Relaxed crystal structures

BaMg2RhH8 (P-3m1), relaxed in r2SCAN+rVV10:
{"group": "P-3m1", "cell": {"a": 4.589, "c": 7.153}, "sites": [["Ba", "1a", 0, 0, 0], ["Mg", "2d", "1/3", "2/3", 0.3733], ["Rh", "1b", 0, 0, 0.5], ["H", "2d", "1/3", "2/3", 0.1112], ["H", "6i", 0.1688, 0.8312, 0.6414]]}

MgRhH (I4/mmm), relaxed in r2SCAN+rVV10:
{"group": "I4/mmm", "cell": {"a": 6.375, "c": 6.424}, "sites": [["Rh", "8h", 0.2664, 0.2664, 0], ["H", "8i", 0.2595, 0, 0], ["Mg", "4e", 0, 0, 0.2426], ["Mg", "4d", 0, 0.5, 0.25]]}

Mg2Rh (I4/mmm), relaxed in r2SCAN+rVV10:
{"group": "I4/mmm", "cell": {"a": 3.179, "c": 9.91}, "sites": [["Rh", "2a", 0, 0, 0], ["Mg", "4e", 0, 0, 0.3556]]}

MgRhH (P4/mmm), relaxed in r2SCAN+rVV10:
{"group": "P4/mmm", "cell": {"a": 3.115, "c": 3.372}, "sites": [["Rh", "1a", 0, 0, 0], ["H", "1b", 0, 0, 0.5], ["Mg", "1d", 0.5, 0.5, 0.5]]}

BaRhH2 (P4/mmm), relaxed in r2SCAN+rVV10:
{"group": "P4/mmm", "cell": {"a": 3.667, "c": 4.281}, "sites": [["Rh", "1a", 0, 0, 0], ["H", "2f", 0, 0.5, 0], ["Ba", "1d", 0.5, 0.5, 0.5]]}

Ba2RhH4 (I4/mmm), relaxed in r2SCAN+rVV10:
{"group": "I4/mmm", "cell": {"a": 3.874, "c": 16.785}, "sites": [["Rh", "2a", 0, 0, 0], ["H", "4c", 0, 0.5, 0], ["H", "4e", 0, 0, 0.1019], ["Ba", "4e", 0, 0, 0.3806]]}

BaRhH2 (P4/mmm), relaxed in r2SCAN:
{"group": "P4/mmm", "cell": {"a": 3.685, "c": 4.305}, "sites": [["Rh", "1a", 0, 0, 0], ["H", "2f", 0, 0.5, 0], ["Ba", "1d", 0.5, 0.5, 0.5]]}

BaMgRh2H4 (P4/mmm), relaxed in r2SCAN+rVV10:
{"group": "P4/mmm", "cell": {"a": 3.513, "c": 7.627}, "sites": [["Ba", "1c", 0.5, 0.5, 0], ["Mg", "1d", 0.5, 0.5, 0.5], ["Rh", "2g", 0, 0, 0.3061], ["H", "4i", 0, 0.5, 0.2935]]}

Ba2RhH4 (I4/mmm), relaxed in r2SCAN+rVV10:
{"group": "I4/mmm", "cell": {"a": 3.865, "c": 15.087}, "sites": [["Rh", "2a", 0, 0, 0], ["H", "4c", 0, 0.5, 0], ["H", "4d", 0, 0.5, 0.25], ["Ba", "4e", 0, 0, 0.3626]]}

BaRhH (P4/mmm), relaxed in r2SCAN+rVV10:
{"group": "P4/mmm", "cell": {"a": 4.008, "c": 3.486}, "sites": [["Rh", "1a", 0, 0, 0], ["H", "1b", 0, 0, 0.5], ["Ba", "1d", 0.5, 0.5, 0.5]]}

MgRhH2 (P4/mmm), relaxed in r2SCAN+rVV10:
{"group": "P4/mmm", "cell": {"a": 3.43, "c": 3.119}, "sites": [["Rh", "1a", 0, 0, 0], ["H", "2f", 0, 0.5, 0], ["Mg", "1d", 0.5, 0.5, 0.5]]}

BaRhH2 (Cmcm), relaxed in r2SCAN+rVV10:
{"group": "Cmcm", "cell": {"a": 4.668, "b": 14.561, "c": 3.904}, "sites": [["Ba", "4c", 0, 0.3671, 0.25], ["Rh", "4c", 0, 0.0674, 0.25], ["H", "4c", 0, 0.1833, 0.25], ["H", "4c", 0, 0.9443, 0.25]]}

BaRhH2 (P3121), relaxed in r2SCAN+rVV10:
{"group": "P3_121", "cell": {"a": 5.495, "c": 6.725}, "sites": [["Rh", "3a", 0.3575, 0, "1/3"], ["Ba", "3b", 0.3197, 0, "5/6"], ["H", "6c", 0.6835, 0.1837, 0.51]]}

BaRhH2 (Cmcm), relaxed in r2SCAN+rVV10:
{"group": "Cmcm", "cell": {"a": 4.963, "b": 10.204, "c": 5.429}, "sites": [["Ba", "4c", 0, 0.1464, 0.25], ["Rh", "4c", 0, 0.4752, 0.25], ["H", "8f", 0, 0.3884, 0.5178]]}
